Relaxed structures from a DFT study of these cases:
- MoOF4 adsorbed on a full inhibitor layer of bis(dimethylamino)dimethylsilane (bound by SiMe2(NMe2)2 + H* → SiC4H12N* + C2H7N; 2.1 per nm²) on amorphous SiO2 with 4.1 OH per nm²
- the reaction O-H* + MoOF4 → O-MoOF3* + HF at a full inhibitor layer of bis(dimethylamino)dimethylsilane (bound by SiMe2(NMe2)2 + H* → SiC4H12N* + C2H7N; 2.1 per nm²) on amorphous SiO2 with 4.1 OH per nm²
- the reaction MoOF4 → MoOF3* + F* at a full inhibitor layer of bis(dimethylamino)dimethylsilane (bound by SiMe2(NMe2)2 + H* → SiC4H12N* + C2H7N; 2.1 per nm²) on amorphous SiO2 with 4.1 OH per nm²
- the reaction O-[C4H12NSi]* + MoOF4 → O-MoOF3* + [C4H12NSi]F at a full inhibitor layer of bis(dimethylamino)dimethylsilane (bound by SiMe2(NMe2)2 + H* → SiC4H12N* + C2H7N; 2.1 per nm²) on amorphous SiO2 with 4.1 OH per nm²
- the reaction O-H* + MoOF4 → O-MoOF3* + HF at a full inhibitor layer of bis(dimethylamino)dimethylsilane (bound by SiMe2(NMe2)2 + H* → SiC4H12N* + C2H7N; 2.1 per nm²), less one molecule per cell, on amorphous SiO2 with 4.1 OH per nm²
- the reaction O-[C4H12NSi]* + MoOF4 → O-MoOF3* + [C4H12NSi]F at a full inhibitor layer of bis(dimethylamino)dimethylsilane (bound by SiMe2(NMe2)2 + H* → SiC4H12N* + C2H7N; 2.1 per nm²), less one molecule per cell, on amorphous SiO2 with 4.1 OH per nm²
- the reaction MoOF4 → MoOF3* + F* at a full inhibitor layer of bis(dimethylamino)dimethylsilane (bound by SiMe2(NMe2)2 + H* → SiC4H12N* + C2H7N; 2.1 per nm²), less one molecule per cell, on amorphous SiO2 with 4.1 OH per nm²

They can include metastable forms and reference structures, such as a clean host or a free molecule. Learned potentials proposed many of the starting structures, and made any amorphous part.

A slab (C8F4H34MoN2O61Si31), relaxed in r2SCAN+rVV10 with the first 34 atoms held:
141
Lattice="12.0481 0 0 -0.1842 12.0409 0 0 0 27.5" pbc="T T F"
H 6.495 8.504 6
H 1.397 2.37 6.221
H 5.891 4.253 6.189
H 11.44 11.547 6.235
O 0.269 11.591 6.618
O 0.771 2.226 6.933
O 8.161 3.645 7.092
H 10.633 4.226 7.212
Si 6.606 3.958 7.436
Si 6.571 8.685 7.449
Si 0.771 0.764 7.654
O 7.192 10.182 7.743
H 2.94 4.14 7.884
Si 9.444 3.98 8.027
O 5.941 2.668 8.148
O 7.549 7.546 8.092
O 5.076 8.57 8.086
O 2.237 0.405 8.21
O 6.488 5.182 8.481
O 9.145 0.083 8.704
O 11.695 0.874 8.784
O 9.067 5.368 8.81
O 3.884 10.753 8.875
O 9.703 2.679 8.951
Si 7.654 6.183 8.968
Si 7.948 10.878 9
Si 3.326 0.06 9.347
Si 10.2 1.178 9.301
Si 4.285 9.267 9.312
O 8.806 9.659 9.647
O 2.968 8.441 9.835
O 6.863 11.426 10.101
O 5.329 9.28 10.562
O 2.308 11.819 10.685
Si 3.018 4.294 9.33
O 3.03 5.891 9.454
O 4.475 1.162 9.661
Si 5.368 2.513 9.668
O 4.384 3.741 9.993
O 1.804 3.602 10.156
O 7.308 6.466 10.517
Si 2.859 7.019 10.565
O 6.543 2.629 10.797
O 10.325 1.072 10.9
Si 9.188 9.485 11.222
O 1.411 6.786 11.257
O 11.729 3.236 11.541
O 10.658 10.037 11.514
O 4.139 7.031 11.574
Si 1.298 3.304 11.669
O 9.008 7.973 11.736
Si 7.08 11.482 11.709
Si 10.468 2.312 11.931
O 9.05 3.151 11.854
Si 4.969 8.402 11.919
O 7.942 0.851 12.043
Si 7.585 2.416 12.024
Si 7.666 7.086 11.96
Si 2.005 0.286 12.138
O 8.15 10.351 12.112
O 1.976 1.922 12.216
O 0.311 11.831 12.342
O 6.403 7.96 12.522
O 1.662 4.575 12.642
Si 1.146 6.123 12.715
O 5.833 11.313 12.72
Si 11.425 10.616 12.813
O 3.974 9.242 12.87
O 7.983 5.946 13.033
O 11.659 6.179 13.26
O 0.269 9.363 13.308
O 2.73 11.597 13.266
O 10.746 1.791 13.416
O 7.072 2.77 13.515
H 4.936 5.735 13.597
H 9.254 3.86 13.66
O 1.917 7.159 13.717
O 10.399 11.235 13.927
Si 3.355 10.267 13.967
H 5.001 4.092 14.227
Si 1.139 8.466 14.341
H 7.934 10.31 14.389
Si 5.928 11.304 14.381
Si 10.28 0.701 14.523
O 9.289 4.266 14.535
C 4.752 5.123 14.482
Si 8.524 5.696 14.545
H 3.68 5.179 14.687
O 8.716 0.984 14.78
Si 11.267 6.504 14.825
O 6.168 0.775 14.906
Si 7.357 1.878 14.896
O 9.689 6.778 14.947
O 2.274 9.47 14.891
O 7.115 10.335 14.893
O 4.543 10.705 14.947
O 0.049 7.81 15.352
O 7.335 5.865 15.596
O 11.818 5.232 15.692
H 5.288 8.161 15.738
O 11.137 0.844 15.879
Si 5.725 5.745 15.928
O 7.373 2.736 16.222
H 10.923 1.602 16.437
H 6.654 3.388 16.515
C 5.14 7.402 16.511
H 11.602 10.05 16.54
H 3.856 3.643 16.552
H 4.074 7.376 16.756
O 1.265 3.33 16.99
H 9.946 9.946 17.143
N 5.67 4.514 17.177
F 10.636 3.467 17.283
H 8.392 8.084 17.302
Mo 0.146 4.502 17.353
H 5.684 7.738 17.396
C 10.99 10.016 17.448
C 4.375 3.899 17.474
F 1.284 5.939 17.721
H 1.359 8.86 17.743
F 10.613 6.262 17.836
H 4.528 2.975 18.038
H 11.132 10.968 17.97
H 3.726 4.558 18.066
H 7.427 5.151 18.133
N 11.372 8.901 18.297
C 6.436 4.778 18.396
C 8.58 8.053 18.378
C 0.734 8.934 18.642
Si 10.342 7.639 18.749
H 7.922 7.294 18.805
H 8.296 9.018 18.802
H 6.568 3.847 18.954
H 5.937 5.505 19.051
F -0.025 4.377 19.2
H 0.984 9.872 19.15
H 0.998 8.105 19.297
C 10.669 7.024 20.463
H 11.699 6.69 20.589
H 10.029 6.168 20.684
H 10.47 7.805 21.199

A slab (C4F3H22MoNO61Si30), relaxed in r2SCAN+rVV10 with the first 34 atoms held:
122
Lattice="12.0481 0 0 -0.1842 12.0409 0 0 0 27.5" pbc="T T F"
H 6.495 8.504 6
H 1.397 2.37 6.221
H 5.891 4.253 6.189
H 11.44 11.547 6.235
O 0.269 11.591 6.618
O 0.771 2.226 6.933
O 8.161 3.645 7.092
H 10.633 4.226 7.212
Si 6.606 3.958 7.436
Si 6.571 8.685 7.449
Si 0.771 0.764 7.654
O 7.192 10.182 7.743
H 2.94 4.14 7.884
Si 9.444 3.98 8.027
O 5.941 2.668 8.148
O 7.549 7.546 8.092
O 5.076 8.57 8.086
O 2.237 0.405 8.21
O 6.488 5.182 8.481
O 9.145 0.083 8.704
O 11.695 0.874 8.784
O 9.067 5.368 8.81
O 3.884 10.753 8.875
O 9.703 2.679 8.951
Si 7.654 6.183 8.968
Si 7.948 10.878 9
Si 3.326 0.06 9.347
Si 10.2 1.178 9.301
Si 4.285 9.267 9.312
O 8.806 9.659 9.647
O 2.968 8.441 9.835
O 6.863 11.426 10.101
O 5.329 9.28 10.562
O 2.308 11.819 10.685
Si 3.013 4.293 9.335
O 3.005 5.889 9.476
O 4.475 1.164 9.662
Si 5.37 2.514 9.671
O 4.385 3.745 9.991
O 1.803 3.595 10.162
O 7.297 6.474 10.51
Si 2.851 7.026 10.58
O 6.543 2.633 10.808
O 10.335 1.071 10.9
Si 9.195 9.478 11.215
O 1.409 6.809 11.296
O 10.681 10.007 11.474
O 11.735 3.237 11.568
O 4.135 7.037 11.585
Si 1.304 3.305 11.679
O 9.007 7.967 11.733
Si 7.091 11.479 11.709
Si 10.478 2.302 11.942
O 9.064 3.147 11.86
Si 4.968 8.408 11.923
O 7.953 0.85 12.036
Si 7.596 2.415 12.028
Si 7.658 7.09 11.952
Si 2.01 0.289 12.138
O 8.168 10.353 12.106
O 1.981 1.923 12.222
O 0.317 11.824 12.332
O 6.402 7.965 12.524
O 1.675 4.582 12.645
Si 1.159 6.127 12.749
O 5.848 11.317 12.727
Si 11.443 10.589 12.773
O 3.975 9.251 12.873
O 7.971 5.932 13.008
O 11.679 6.15 13.327
O 0.304 9.344 13.262
O 2.738 11.609 13.266
O 10.754 1.764 13.425
O 7.112 2.76 13.532
H 4.881 5.633 13.632
H 9.269 3.871 13.672
O 1.922 7.153 13.765
O 10.39 11.184 13.868
Si 3.362 10.281 13.969
H 5.01 3.994 14.266
Si 1.149 8.484 14.346
Si 5.941 11.303 14.389
Si 10.298 0.635 14.501
O 9.334 4.315 14.527
C 4.734 5.018 14.524
Si 8.513 5.715 14.522
H 7.958 10.316 14.456
O 8.741 0.934 14.78
H 3.667 5.043 14.756
Si 11.222 6.577 14.845
O 6.193 0.774 14.922
Si 7.4 1.855 14.904
O 9.644 6.842 14.911
O 2.275 9.492 14.894
O 7.106 10.314 14.902
O 4.547 10.718 14.949
O 1.285 3.166 15.398
O 0.025 7.872 15.353
O 7.32 5.849 15.565
H 5.258 8.089 15.699
O 11.185 0.693 15.842
O 11.651 5.367 15.875
Si 5.719 5.69 15.94
O 7.466 2.714 16.229
H 10.997 1.398 16.471
H 6.785 3.402 16.532
C 5.123 7.351 16.494
H 4.065 3.398 16.603
Mo 0.698 4.107 16.629
F 2.012 5.425 16.766
H 4.063 7.324 16.754
F 11.238 3.166 17.206
N 5.763 4.483 17.209
H 5.682 7.714 17.36
C 4.58 3.683 17.521
H 4.885 2.765 18.033
F 1.432 3.506 18.223
H 3.876 4.218 18.166
H 7.383 5.429 18.165
C 6.501 4.842 18.423
H 6.836 3.934 18.933
H 5.882 5.421 19.12
